Relaxed crystal structures

CuMnFeS3 (Cm), relaxed in r2SCAN:
{"group": "Cm", "cell": {"a": 12.418, "b": 3.794, "c": 5.361, "beta": 115.52}, "sites": [["Cu", "2a", 0, 0, 0], ["Fe", "2a", 0.3363, 0, 0.3208], ["Mn", "2a", 0.6669, 0, 0.6543], ["S", "2a", 0.9973, 0.5, 0.2354], ["S", "2a", 0.3382, 0.5, 0.5738], ["S", "2a", 0.6685, 0.5, 0.9226]]}

Cu3MnFeS4 (F-43m), relaxed in r2SCAN:
{"group": "F-43m", "cell": {"a": 10.721}, "sites": [["Mn", "4a", 0, 0, 0], ["Fe", "4b", 0.5, 0.5, 0.5], ["Fe", "4c", 0.25, 0.25, 0.25], ["Mn", "4d", 0.75, 0.75, 0.75], ["Cu", "24f", 0.2503, 0, 0], ["S", "16e", 0.1267, 0.1267, 0.1267], ["S", "16e", 0.6231, 0.6231, 0.6231]]}
